Relaxed structures from a DFT study of interstitial F at the 90° Shockley partial in Si (Fd-3m)

They can include metastable forms and reference structures, such as a clean host or a free molecule. Learned potentials proposed many of the starting structures, and made any amorphous part.

The defect in the dipole's cell (FSi576, charge -3), relaxed in r2SCAN:
577
Lattice="18.8602 -18.9094 0.0129 21.0645 18.9094 -0.0214 0 0 15.3992" pbc="T T T"
Si 19.643 -16.146 0.014
Si 21.831 -15.344 0.017
Si 15.073 -12.988 0.01
Si 21.735 -12.987 0.012
Si 17.291 -12.195 0.013
Si 23.92 -12.157 0.011
Si 10.54 -9.857 0.009
Si 17.254 -9.832 0.01
Si 23.889 -9.815 0.007
Si 19.476 -9.046 0.009
Si 19.5 -6.686 0.009
Si 26.109 -6.694 0
Si 8.257 -5.88 0.008
Si 15.054 -5.895 0.003
Si 21.724 -5.894 0.007
Si 28.324 -5.93 0.021
Si 28.362 -3.586 0.031
Si 15.156 -3.533 0.004
Si 21.822 -3.535 0.006
Si 3.675 -2.755 0.019
Si 17.421 -2.752 0.004
Si 24.053 -2.744 -0.002
Si 17.737 -0.407 0.012
Si 1.078 0.399 0.027
Si 34.04 2.734 -0.008
Si 7.344 2.794 0
Si 20.273 2.753 0.006
Si 13.757 2.888 0.017
Si 15.968 3.599 0.007
Si 22.517 3.553 0.006
Si 36.245 3.557 -0.008
Si 29.371 5.789 0.036
Si 16.024 5.936 0.01
Si 22.63 5.909 0.005
Si 18.235 6.711 0.003
Si 24.872 6.683 0.009
Si 31.597 6.659 -0.01
Si 24.899 9.049 0.004
Si 11.64 9.062 -0.009
Si 18.249 9.058 0.005
Si 13.847 9.827 0.026
Si 27.132 9.833 0.014
Si 20.458 9.852 -0.001
Si 20.417 12.208 -0.004
Si 27.103 12.208 0
Si 16.011 12.946 -0.011
Si 22.627 12.998 -0.005
Si 22.53 15.357 -0.008
Si 18.089 16.141 -0.01
Si 3.345 -0.395 0.079
Si 7.631 0.43 0.071
Si 13.816 12.161 0.059
Si 30.579 -2.853 0.16
Si 29.399 3.384 0.191
Si 13.355 0.605 0.261
Si 31.087 -0.606 0.683
Si 11.142 0.614 1.255
Si 33.31 -0.59 1.668
Si 11.716 -3.429 1.805
Si 10.587 2.867 1.759
Si 16.328 -16.137 1.942
Si 18.527 -15.342 1.94
Si 18.419 -12.985 1.937
Si 25.023 -12.956 1.922
Si 13.913 -12.223 1.935
Si 20.625 -12.195 1.935
Si 13.898 -9.842 1.927
Si 20.584 -9.839 1.932
Si 27.18 -9.816 1.906
Si 29.4 -9.093 1.926
Si 9.425 -9.04 1.94
Si 16.13 -9.047 1.937
Si 22.79 -9.041 1.934
Si 29.388 -6.773 1.934
Si 16.157 -6.678 1.939
Si 22.806 -6.692 1.932
Si 9.43 -6.639 1.929
Si 18.397 -5.898 1.936
Si 25.018 -5.916 1.925
Si 11.677 -5.826 1.868
Si 25.09 -3.57 1.926
Si 4.831 -3.532 1.948
Si 18.499 -3.538 1.939
Si 33.727 -2.882 1.926
Si 14.046 -2.703 1.908
Si 20.742 -2.74 1.929
Si 27.509 -0.475 1.863
Si 21.032 -0.391 1.912
Si 23.294 0.402 1.863
Si 37.702 0.408 1.915
Si 23.625 2.747 1.919
Si 4.078 2.764 1.933
Si 16.983 2.754 1.937
Si 25.916 3.489 1.912
Si 32.793 3.479 1.883
Si 6.23 3.611 1.905
Si 19.206 3.55 1.934
Si 12.724 3.726 1.922
Si 19.309 5.904 1.93
Si 25.997 5.866 1.922
Si 32.746 5.858 1.897
Si 12.742 6.034 1.931
Si 14.958 6.736 1.935
Si 21.532 6.703 1.929
Si 8.342 6.77 1.862
Si 28.265 9.027 1.937
Si 14.954 9.065 1.946
Si 21.56 9.061 1.927
Si 23.785 9.85 1.926
Si 17.153 9.85 1.93
Si 17.109 12.195 1.927
Si 23.754 12.214 1.923
Si 19.303 12.993 1.922
Si 25.978 13.011 1.926
Si 19.2 15.344 1.915
Si 21.388 16.147 1.914
Si 21.073 18.507 1.923
Si 31.581 -6.005 2.023
Si 27.301 -2.817 1.954
Si 7.056 -2.704 1.956
Si 14.538 -0.38 2.007
Si 4.477 0.416 1.999
Si 16.75 0.402 1.961
Si 28.256 6.631 1.955
Si 31.552 -3.68 2.098
Si 6.791 -0.337 2.106
Si 30.561 2.494 2.228
Si 29.661 0.277 2.311
F 31.618 1.542 3.382
Si 11.243 -0.345 3.463
Si 34.249 0.369 3.663
Si 9.476 3.685 3.693
Si 26.078 -9.068 3.839
Si 12.768 -9.028 3.845
Si 12.784 -6.634 3.823
Si 24.041 -2.751 3.849
Si 10.657 -2.649 3.752
Si 24.262 -0.395 3.828
Si 36.551 -0.407 3.784
Si 1.098 0.407 3.845
Si 26.477 0.368 3.777
Si 34.013 2.745 3.791
Si 13.701 2.779 3.828
Si 22.529 3.547 3.846
Si 36.23 3.546 3.845
Si 22.639 5.908 3.849
Si 9.452 6.01 3.764
Si 31.607 6.637 3.843
Si 24.883 6.686 3.843
Si 24.915 9.061 3.846
Si 20.409 12.198 3.848
Si 27.145 12.252 3.846
Si 22.617 12.989 3.846
Si 22.513 15.346 3.84
Si 18.096 16.154 3.837
Si 19.648 -16.142 3.868
Si 21.833 -15.34 3.869
Si 15.07 -12.999 3.856
Si 21.73 -12.989 3.861
Si 17.288 -12.203 3.86
Si 23.922 -12.191 3.857
Si 10.542 -9.872 3.86
Si 17.256 -9.84 3.858
Si 23.878 -9.848 3.855
Si 19.477 -9.052 3.858
Si 19.502 -6.694 3.857
Si 26.071 -6.741 3.851
Si 28.287 -6.043 3.855
Si 15.04 -5.87 3.863
Si 21.722 -5.896 3.856
Si 8.318 -5.803 3.862
Si 28.296 -3.737 3.866
Si 34.801 -3.601 3.876
Si 15.116 -3.497 3.87
Si 21.818 -3.541 3.853
Si 8.31 -3.388 3.853
Si 3.651 -2.764 3.864
Si 17.401 -2.74 3.866
Si 3.331 -0.402 3.869
Si 17.723 -0.396 3.923
Si 13.44 0.422 3.899
Si 19.984 0.403 3.873
Si 26.982 2.697 3.874
Si 20.284 2.751 3.856
Si 7.301 2.895 3.856
Si 15.918 3.551 3.858
Si 29.356 5.817 3.908
Si 16.004 5.904 3.859
Si 18.219 6.69 3.853
Si 11.647 6.772 3.852
Si 18.24 9.041 3.851
Si 11.636 9.093 3.859
Si 13.855 9.817 3.878
Si 20.448 9.843 3.852
Si 27.151 9.861 3.854
Si 13.832 12.14 3.91
Si 16.01 12.964 3.861
Si 30.432 -2.88 4.04
Si 29.31 3.422 3.982
Si 7.707 0.604 4.123
Si 29.84 -0.642 4.527
Si 9.913 0.607 5.123
Si 27.649 -0.629 5.529
Si 10.455 2.852 5.626
Si 11.707 -3.437 5.737
Si 33.385 -0.407 5.691
Si 37.691 0.4 5.701
Si 8.357 6.751 5.714
Si 21.095 18.514 5.743
Si 16.311 -16.147 5.789
Si 18.515 -15.353 5.796
Si 18.41 -12.994 5.789
Si 25.022 -12.941 5.796
Si 13.931 -12.207 5.779
Si 20.618 -12.203 5.788
Si 13.903 -9.833 5.769
Si 20.576 -9.848 5.786
Si 27.187 -9.825 5.76
Si 22.782 -9.055 5.78
Si 29.395 -9.063 5.795
Si 9.425 -9.046 5.787
Si 16.136 -9.048 5.781
Si 16.163 -6.683 5.778
Si 22.793 -6.709 5.782
Si 29.385 -6.74 5.802
Si 9.429 -6.647 5.784
Si 31.593 -6.002 5.847
Si 18.402 -5.903 5.781
Si 25.002 -5.941 5.776
Si 11.672 -5.833 5.762
Si 25.05 -3.608 5.78
Si 4.816 -3.549 5.779
Si 18.508 -3.546 5.781
Si 27.258 -2.906 5.772
Si 33.683 -2.775 5.775
Si 7.026 -2.707 5.77
Si 14.009 -2.697 5.819
Si 20.751 -2.743 5.781
Si 21.048 -0.397 5.794
Si 4.318 0.41 5.821
Si 16.59 0.409 5.846
Si 23.277 0.414 5.776
Si 16.973 2.747 5.785
Si 4.082 2.776 5.782
Si 23.603 2.759 5.784
Si 19.203 3.544 5.778
Si 25.873 3.528 5.779
Si 32.85 3.505 5.759
Si 6.239 3.633 5.8
Si 12.671 3.579 5.754
Si 12.71 5.926 5.762
Si 19.308 5.902 5.777
Si 25.98 5.894 5.778
Si 32.776 5.877 5.768
Si 14.924 6.693 5.785
Si 21.533 6.694 5.774
Si 28.234 6.665 5.806
Si 14.937 9.034 5.8
Si 28.258 9.048 5.787
Si 21.56 9.054 5.774
Si 17.145 9.82 5.776
Si 23.785 9.838 5.772
Si 17.112 12.162 5.771
Si 23.75 12.202 5.768
Si 19.299 12.992 5.771
Si 25.971 12.996 5.77
Si 19.204 15.349 5.763
Si 21.394 16.15 5.766
Si 31.563 -3.681 5.902
Si 6.527 -0.371 5.882
Si 14.273 -0.339 5.945
Si 30.611 2.69 5.896
Si 31.186 0.374 6.15
Si 9.817 -0.37 7.31
Si 26.749 0.336 7.54
Si 10.409 -2.679 7.595
Si 24.429 -0.402 7.643
Si 34.493 0.376 7.588
Si 9.472 3.676 7.586
Si 9.445 6 7.64
Si 19.646 -16.145 7.72
Si 21.833 -15.344 7.72
Si 15.063 -12.996 7.71
Si 21.736 -12.986 7.713
Si 17.284 -12.201 7.714
Si 23.921 -12.156 7.712
Si 10.541 -9.867 7.714
Si 17.249 -9.836 7.711
Si 23.89 -9.813 7.708
Si 12.773 -9.053 7.696
Si 19.473 -9.048 7.711
Si 26.098 -9.032 7.686
Si 12.802 -6.671 7.674
Si 19.499 -6.689 7.711
Si 26.11 -6.691 7.701
Si 8.258 -5.88 7.708
Si 15.052 -5.898 7.705
Si 21.723 -5.894 7.709
Si 28.325 -5.927 7.723
Si 28.362 -3.582 7.731
Si 34.789 -3.622 7.677
Si 8.186 -3.507 7.697
Si 15.155 -3.535 7.705
Si 21.822 -3.535 7.71
Si 3.675 -2.755 7.719
Si 17.419 -2.753 7.705
Si 24.054 -2.743 7.702
Si 17.737 -0.408 7.714
Si 36.706 -0.403 7.656
Si 1.079 0.399 7.729
Si 19.964 0.408 7.696
Si 27.022 2.697 7.67
Si 34.003 2.714 7.696
Si 7.346 2.794 7.7
Si 20.273 2.753 7.708
Si 13.757 2.888 7.716
Si 36.217 3.549 7.7
Si 15.968 3.599 7.707
Si 22.517 3.554 7.708
Si 29.357 5.831 7.726
Si 16.025 5.935 7.709
Si 22.63 5.91 7.705
Si 31.601 6.644 7.693
Si 11.651 6.739 7.682
Si 18.236 6.711 7.703
Si 24.872 6.684 7.706
Si 24.899 9.05 7.703
Si 11.641 9.062 7.691
Si 18.25 9.058 7.705
Si 13.848 9.824 7.727
Si 27.132 9.833 7.714
Si 20.458 9.852 7.699
Si 20.417 12.208 7.696
Si 27.103 12.207 7.701
Si 16.01 12.95 7.686
Si 22.627 12.997 7.695
Si 22.53 15.357 7.692
Si 18.089 16.14 7.686
Si 3.345 -0.395 7.78
Si 7.631 0.43 7.771
Si 29.331 3.435 7.762
Si 13.818 12.157 7.76
Si 30.578 -2.849 7.859
Si 13.354 0.605 7.961
Si 31.111 -0.597 8.345
Si 11.142 0.614 8.954
Si 33.318 -0.597 9.354
Si 11.716 -3.43 9.505
Si 10.587 2.867 9.458
Si 16.317 -16.142 9.638
Si 18.52 -15.343 9.641
Si 18.417 -12.986 9.636
Si 25.025 -12.955 9.622
Si 13.886 -12.256 9.634
Si 20.624 -12.193 9.635
Si 13.882 -9.864 9.627
Si 20.586 -9.837 9.632
Si 27.181 -9.815 9.606
Si 16.118 -9.062 9.637
Si 29.401 -9.093 9.626
Si 9.424 -9.041 9.641
Si 22.794 -9.034 9.634
Si 29.389 -6.772 9.633
Si 16.15 -6.688 9.64
Si 22.815 -6.683 9.632
Si 9.43 -6.639 9.629
Si 18.392 -5.903 9.636
Si 25.03 -5.9 9.626
Si 11.676 -5.827 9.568
Si 4.831 -3.532 9.648
Si 18.497 -3.543 9.64
Si 25.113 -3.547 9.628
Si 33.729 -2.888 9.624
Si 14.045 -2.704 9.608
Si 20.74 -2.742 9.631
Si 21.033 -0.393 9.614
Si 27.589 -0.42 9.586
Si 23.296 0.403 9.564
Si 37.694 0.405 9.61
Si 23.626 2.748 9.622
Si 4.083 2.764 9.633
Si 16.984 2.754 9.638
Si 32.722 3.386 9.621
Si 25.916 3.495 9.621
Si 6.234 3.612 9.604
Si 19.207 3.551 9.635
Si 12.724 3.725 9.621
Si 32.711 5.801 9.616
Si 19.31 5.904 9.63
Si 25.993 5.871 9.623
Si 12.742 6.033 9.63
Si 14.959 6.735 9.635
Si 21.533 6.703 9.629
Si 8.344 6.771 9.562
Si 28.265 9.028 9.641
Si 14.955 9.063 9.646
Si 21.561 9.062 9.627
Si 23.785 9.849 9.627
Si 17.153 9.851 9.628
Si 17.109 12.196 9.625
Si 23.755 12.214 9.623
Si 19.302 12.993 9.621
Si 25.978 13.011 9.627
Si 19.198 15.344 9.612
Si 21.386 16.146 9.614
Si 21.07 18.506 9.623
Si 31.583 -6.005 9.721
Si 27.333 -2.778 9.657
Si 7.056 -2.703 9.655
Si 14.537 -0.38 9.706
Si 4.478 0.416 9.7
Si 16.747 0.403 9.661
Si 28.25 6.632 9.666
Si 31.555 -3.68 9.793
Si 6.792 -0.337 9.806
Si 30.371 2.651 9.751
Si 29.79 0.342 10.022
Si 11.242 -0.345 11.162
Si 34.23 0.338 11.377
Si 9.477 3.685 11.393
Si 26.081 -9.062 11.538
Si 12.765 -9.032 11.544
Si 26.077 -6.734 11.55
Si 12.782 -6.636 11.522
Si 24.046 -2.747 11.548
Si 10.656 -2.649 11.451
Si 24.273 -0.394 11.524
Si 36.548 -0.411 11.483
Si 1.095 0.406 11.544
Si 26.491 0.38 11.478
Si 33.973 2.708 11.521
Si 13.701 2.779 11.527
Si 22.532 3.548 11.55
Si 36.202 3.532 11.533
Si 22.64 5.909 11.55
Si 9.453 6.01 11.463
Si 24.885 6.685 11.549
Si 18.24 9.042 11.55
Si 24.915 9.06 11.547
Si 20.408 12.199 11.547
Si 27.145 12.252 11.547
Si 22.617 12.989 11.545
Si 22.512 15.345 11.539
Si 18.093 16.151 11.537
Si 19.651 -16.142 11.563
Si 21.836 -15.338 11.566
Si 15.056 -13.011 11.555
Si 21.732 -12.987 11.56
Si 17.279 -12.213 11.558
Si 23.924 -12.188 11.556
Si 10.54 -9.872 11.561
Si 17.25 -9.848 11.557
Si 23.882 -9.844 11.554
Si 19.473 -9.056 11.556
Si 19.501 -6.697 11.555
Si 28.294 -6.033 11.554
Si 15.037 -5.872 11.562
Si 21.723 -5.896 11.555
Si 8.317 -5.801 11.561
Si 28.31 -3.725 11.564
Si 34.799 -3.604 11.578
Si 15.115 -3.499 11.568
Si 21.821 -3.541 11.551
Si 8.31 -3.387 11.552
Si 3.65 -2.763 11.563
Si 17.399 -2.741 11.564
Si 3.329 -0.403 11.569
Si 17.72 -0.397 11.62
Si 13.439 0.422 11.598
Si 19.979 0.404 11.57
Si 26.987 2.706 11.586
Si 20.286 2.751 11.556
Si 7.303 2.895 11.556
Si 15.918 3.551 11.558
Si 29.354 5.82 11.623
Si 16.004 5.903 11.559
Si 31.601 6.635 11.552
Si 18.219 6.691 11.552
Si 11.648 6.771 11.551
Si 11.636 9.092 11.558
Si 13.855 9.816 11.577
Si 20.448 9.843 11.552
Si 27.151 9.86 11.559
Si 13.832 12.139 11.609
Si 16.01 12.962 11.561
Si 30.445 -2.862 11.731
Si 29.326 3.421 11.711
Si 7.708 0.604 11.823
Si 29.887 -0.609 12.236
Si 9.914 0.606 12.822
Si 27.667 -0.608 13.225
Si 10.455 2.851 13.326
Si 11.707 -3.437 13.436
Si 33.39 -0.423 13.417
Si 37.683 0.397 13.405
Si 8.357 6.751 13.413
Si 21.091 18.513 13.441
Si 16.309 -16.149 13.477
Si 18.514 -15.353 13.484
Si 18.411 -12.994 13.486
Si 25.022 -12.941 13.494
Si 13.93 -12.207 13.48
Si 20.619 -12.202 13.486
Si 13.903 -9.833 13.468
Si 20.577 -9.846 13.484
Si 27.188 -9.825 13.459
Si 22.785 -9.052 13.478
Si 29.395 -9.064 13.493
Si 9.422 -9.04 13.484
Si 16.136 -9.048 13.479
Si 16.163 -6.683 13.476
Si 22.797 -6.705 13.48
Si 29.385 -6.742 13.501
Si 9.428 -6.644 13.481
Si 31.591 -6 13.542
Si 18.402 -5.903 13.479
Si 25.008 -5.934 13.475
Si 11.671 -5.832 13.46
Si 25.062 -3.597 13.477
Si 4.816 -3.548 13.479
Si 18.508 -3.547 13.477
Si 27.274 -2.891 13.469
Si 33.685 -2.787 13.484
Si 7.026 -2.706 13.469
Si 14.009 -2.697 13.517
Si 20.75 -2.743 13.476
Si 21.045 -0.396 13.486
Si 4.318 0.41 13.519
Si 16.589 0.409 13.544
Si 23.272 0.417 13.466
Si 16.972 2.747 13.484
Si 4.082 2.776 13.48
Si 23.612 2.76 13.484
Si 19.202 3.545 13.476
Si 25.888 3.527 13.5
Si 32.845 3.506 13.48
Si 6.24 3.633 13.498
Si 12.671 3.579 13.454
Si 12.71 5.926 13.462
Si 19.308 5.902 13.476
Si 25.985 5.892 13.484
Si 32.775 5.881 13.472
Si 14.924 6.693 13.484
Si 21.533 6.695 13.474
Si 28.24 6.656 13.528
Si 14.937 9.034 13.5
Si 28.26 9.043 13.49
Si 21.56 9.054 13.473
Si 17.145 9.819 13.476
Si 23.785 9.838 13.473
Si 17.112 12.162 13.472
Si 23.75 12.203 13.468
Si 19.298 12.992 13.471
Si 25.97 12.997 13.469
Si 19.202 15.35 13.466
Si 21.393 16.149 13.465
Si 31.561 -3.678 13.601
Si 6.527 -0.371 13.581
Si 14.272 -0.339 13.644
Si 30.616 2.689 13.643
Si 31.204 0.373 13.892
Si 9.817 -0.37 15.01
Si 26.728 0.344 15.229
Si 10.409 -2.679 15.295
Si 24.416 -0.4 15.33
Si 34.493 0.383 15.305
Si 9.472 3.676 15.285
Si 9.444 6 15.34
Si 12.775 -9.049 15.395
Si 26.097 -9.034 15.384
Si 12.804 -6.668 15.372
Si 34.79 -3.627 15.385
Si 8.185 -3.506 15.397
Si 36.705 -0.402 15.365
Si 19.965 0.408 15.392
Si 27.065 2.699 15.382
Si 11.651 6.739 15.382
